Relaxed point defects in PbS (Cmcm)

Each is one defect in a periodic cell, named by the atoms that it adds and removes. Nearby atoms may have rearranged, and its site needn't be the most stable one. Unless it was free, the lattice is the bulk crystal's, which may come from another functional.

One interstitial S atom (Pb24S25), loosely relaxed in r2SCAN+rVV10:
49
Lattice="0 -11.7336 0 -6.1959 -5.8668 8.5164 -6.1959 -5.8668 -8.5164" pbc="T T T"
S -6.269 -13.925 -8.065
Pb -6.179 -16.492 -7.349
S -6.133 -12.326 -6.773
S -8.218 -15.933 -5.407
S -4.184 -4.165 -5.384
S -6.21 -9.919 -5.346
Pb -8.386 -13.254 -5.202
Pb -3.972 -13.228 -5.156
Pb -6.185 -7.312 -5.236
S -8.259 -19.301 -3.211
Pb -6.188 -16.063 -3.157
S -6.205 -13.397 -3.166
Pb -8.226 -10.255 -3.187
Pb -4.162 -10.279 -3.191
S -4.173 -7.586 -3.243
Pb -10.281 -19.121 -1.159
S -10.269 -10.099 -1.158
S -2.135 -10.09 -1.169
Pb -2.193 -7.376 -1.181
S -8.272 -15.913 -1.106
S -6.205 -10.043 -1.084
S -4.13 -4.183 -1.111
Pb -8.238 -13.216 -1.041
Pb -4.107 -13.232 -1.024
Pb -6.218 -7.37 -1.037
Pb -8.307 -10.232 1.046
S -4.124 -7.556 1.042
S -8.291 -19.276 1.059
Pb -6.187 -16.126 1.087
Pb -10.285 -16.031 1.052
S -6.19 -13.449 1.064
S -10.314 -13.292 1.084
S -2.057 -13.341 1.062
Pb -4.098 -10.247 1.053
Pb -2.079 -4.33 1.066
S -8.258 -15.929 3.174
Pb -8.253 -13.235 3.177
Pb -4.128 -13.249 3.194
S -6.197 -10.064 3.164
Pb -6.198 -7.399 3.188
S -4.13 -4.213 3.164
Pb -6.194 -16.13 5.342
S -6.189 -13.448 5.269
Pb -8.227 -10.276 5.336
Pb -4.147 -10.267 5.335
S -8.172 -19.332 5.411
S -4.164 -7.583 5.374
S -6.192 -10.084 7.395
Pb -6.177 -7.402 7.456

One interstitial S atom (Pb24S25, charge +2), loosely relaxed in r2SCAN+rVV10:
49
Lattice="0 -11.7336 0 -6.1959 -5.8668 8.5164 -6.1959 -5.8668 -8.5164" pbc="T T T"
Pb -5.589 -16.88 -7.483
S -6.196 -12.847 -7.033
S -7.996 -15.524 -5.682
S -6.332 -10.052 -5.352
S -4.148 -4.145 -5.364
Pb -4.069 -13.193 -5.193
Pb -6.297 -7.439 -5.235
Pb -8.613 -12.796 -5.088
Pb -6.168 -16.014 -3.21
S -6.243 -13.347 -3.164
Pb -4.155 -10.297 -3.237
S -4.182 -7.573 -3.211
S -8.33 -19.173 -3.11
Pb -8.19 -10.108 -3.09
S -2.225 -10.243 -1.249
Pb -2.26 -7.517 -1.201
S -4.189 -4.229 -1.164
Pb -10.333 -19.072 -1.074
Pb -4.183 -13.246 -1.058
S -6.191 -9.964 -1.051
S -8.299 -15.903 -1.048
Pb -8.26 -13.212 -1.034
S -10.326 -10.016 -1.008
Pb -6.216 -7.249 -1.026
Pb -4.165 -10.201 1.007
Pb -2.11 -4.37 1.029
S -8.26 -19.246 1.096
Pb -10.228 -16.135 1.064
Pb -6.192 -16.127 1.078
S -10.271 -13.472 1.132
S -6.198 -13.439 1.087
S -2.078 -13.412 1.061
Pb -8.12 -10.19 1.078
S -0.927 -8.751 1.136
S -4.184 -7.496 1.107
S -8.249 -15.956 3.202
Pb -8.253 -13.265 3.168
Pb -4.21 -13.264 3.18
S -6.183 -10.06 3.206
Pb -6.274 -7.369 3.208
S -4.14 -4.234 3.194
Pb -8.279 -10.377 5.298
S -8.255 -19.419 5.397
Pb -6.214 -16.148 5.36
S -6.175 -13.46 5.364
Pb -4.209 -10.239 5.373
S -4.172 -7.575 5.399
S -6.157 -10.187 7.363
Pb -6.382 -7.517 7.39

One interstitial S atom (Pb24S25, charge +4), loosely relaxed in r2SCAN+rVV10:
49
Lattice="0 -11.7336 0 -6.1959 -5.8668 8.5164 -6.1959 -5.8668 -8.5164" pbc="T T T"
Pb -6.12 -16.021 -7.365
S -6.134 -13.326 -7.363
Pb -3.991 -13.295 -5.366
S -4.123 -4.236 -5.409
S -8.28 -15.851 -5.281
Pb -8.261 -13.162 -5.259
S -6.207 -9.987 -5.347
Pb -6.185 -7.301 -5.348
Pb -4.591 -10.687 -3.34
S -8.262 -19.202 -3.198
Pb -6.231 -16.077 -3.176
S -6.131 -13.336 -3.2
Pb -8.257 -10.132 -3.199
S -3.726 -7.805 -3.081
S -8.261 -15.852 -1.149
Pb -4.125 -13.31 -1.073
Pb -8.225 -13.161 -1.109
S -6.154 -10.087 -1.141
S -10.353 -10.049 -1.118
S -4.065 -4.245 -1.104
Pb -10.295 -19.096 -1.044
Pb -6.185 -7.404 -1.041
S -2.073 -9.766 -0.928
Pb -2.047 -6.908 -0.529
S -8.249 -19.31 0.894
Pb -6.239 -16.157 1.032
Pb -10.302 -16.125 1
S -10.419 -13.409 0.977
S -6.121 -13.439 0.991
Pb -8.257 -10.286 1.036
S -4.174 -7.495 1.137
Pb -2.081 -4.144 1.134
Pb -4.2 -10.202 1.158
S -2.074 -13.209 1.272
Pb -8.268 -13.253 2.799
S -8.29 -15.936 2.887
S -6.213 -10.118 3.103
Pb -4.123 -13.166 3.198
Pb -6.279 -7.451 3.176
S -4.153 -4.121 3.19
Pb -5.725 -16.556 5.249
S -8.261 -19.302 5.276
Pb -8.267 -10.276 5.307
S -4.195 -7.445 5.322
S -6.619 -13.672 5.427
Pb -4.099 -10.191 5.353
S -8.265 -14.937 5.66
S -6.307 -10.077 7.411
Pb -6.239 -7.413 7.464

One interstitial S atom (Pb24S25, charge +1, atomic moments summing to 0.7 μB), loosely relaxed in r2SCAN+rVV10:
49
Lattice="0 -11.7336 0 -6.1959 -5.8668 8.5164 -6.1959 -5.8668 -8.5164" pbc="T T T"
S -6.274 -13.936 -8.044
Pb -6.153 -16.514 -7.328
S -6.256 -12.412 -6.717
S -8.226 -15.905 -5.401
S -4.206 -4.182 -5.362
S -6.272 -9.995 -5.277
Pb -6.222 -7.387 -5.259
Pb -8.461 -13.273 -5.13
Pb -3.982 -13.252 -5.135
S -8.265 -19.291 -3.187
Pb -6.211 -16.101 -3.172
Pb -8.246 -10.251 -3.175
Pb -4.184 -10.297 -3.166
S -4.206 -7.6 -3.228
S -6.234 -13.421 -3.147
Pb -10.268 -19.136 -1.205
Pb -2.229 -7.378 -1.208
S -8.301 -15.938 -1.081
S -10.335 -10.097 -1.107
S -2.143 -10.087 -1.136
S -6.229 -10.048 -1.058
S -4.167 -4.214 -1.095
Pb -4.174 -13.263 -1.025
Pb -8.265 -13.245 -1.023
Pb -6.236 -7.373 -1.036
Pb -10.281 -16.129 1.033
S -8.325 -19.289 1.079
Pb -6.213 -16.148 1.087
S -6.226 -13.464 1.079
S -10.365 -13.434 1.086
S -2.095 -13.38 1.071
Pb -8.281 -10.244 1.069
Pb -4.093 -10.246 1.057
S -4.105 -7.546 1.1
Pb -2.156 -4.363 1.059
S -8.308 -15.978 3.176
Pb -8.296 -13.286 3.175
Pb -4.198 -13.273 3.175
S -6.221 -10.07 3.177
Pb -6.223 -7.397 3.187
S -4.15 -4.23 3.182
S -6.224 -13.465 5.281
Pb -8.241 -10.3 5.324
Pb -4.191 -10.294 5.344
S -8.225 -19.348 5.407
Pb -6.227 -16.154 5.364
S -4.209 -7.604 5.39
S -6.231 -10.131 7.403
Pb -6.246 -7.452 7.491

One interstitial S atom (Pb24S25, charge +3, atomic moments summing to 0.7 μB), loosely relaxed in r2SCAN+rVV10:
49
Lattice="0 -11.7336 0 -6.1959 -5.8668 8.5164 -6.1959 -5.8668 -8.5164" pbc="T T T"
S -6.221 -13.339 -7.456
Pb -6.18 -16.018 -7.42
S -8.294 -15.918 -5.362
S -4.166 -4.208 -5.402
Pb -8.28 -13.226 -5.304
Pb -4.223 -13.222 -5.327
S -6.156 -9.961 -5.32
Pb -6.186 -7.236 -5.284
Pb -4.21 -10.175 -3.258
S -8.28 -19.229 -3.194
Pb -6.208 -16.109 -3.184
S -6.2 -13.42 -3.193
Pb -8.101 -10.161 -3.194
S -4.143 -7.476 -3.144
S -10.348 -10.061 -1.161
S -1.948 -9.703 -1.152
S -8.274 -15.949 -1.099
Pb -8.24 -13.252 -1.114
Pb -4.205 -13.23 -1.093
S -6.196 -10.05 -1.091
Pb -6.317 -7.358 -1.075
S -4.133 -4.21 -1.074
Pb -10.348 -19.123 -0.969
Pb -2.482 -6.866 -0.804
Pb -10.311 -16.119 1.006
S -10.364 -13.407 1.035
Pb -8.31 -10.365 1
S -8.317 -19.391 1.051
Pb -6.206 -16.138 1.084
S -6.187 -13.452 1.073
S -2.108 -13.295 1.121
Pb -4.246 -10.208 1.124
S -4.232 -7.538 1.146
Pb -1.959 -4.227 1.168
S -8.374 -16.012 3.025
Pb -8.415 -13.311 3.006
Pb -4.104 -13.193 3.136
S -6.215 -10.212 3.095
Pb -6.441 -7.553 3.096
S -4.113 -4.145 3.179
Pb -5.469 -5.218 5.208
S -8.293 -19.268 5.315
Pb -4.063 -10.316 5.339
Pb -8.354 -10.22 5.266
S -4.071 -7.647 5.326
S -7.25 -14.896 5.627
S -6.38 -13.083 5.633
S -6.288 -10.086 7.393
Pb -6.292 -7.454 7.505
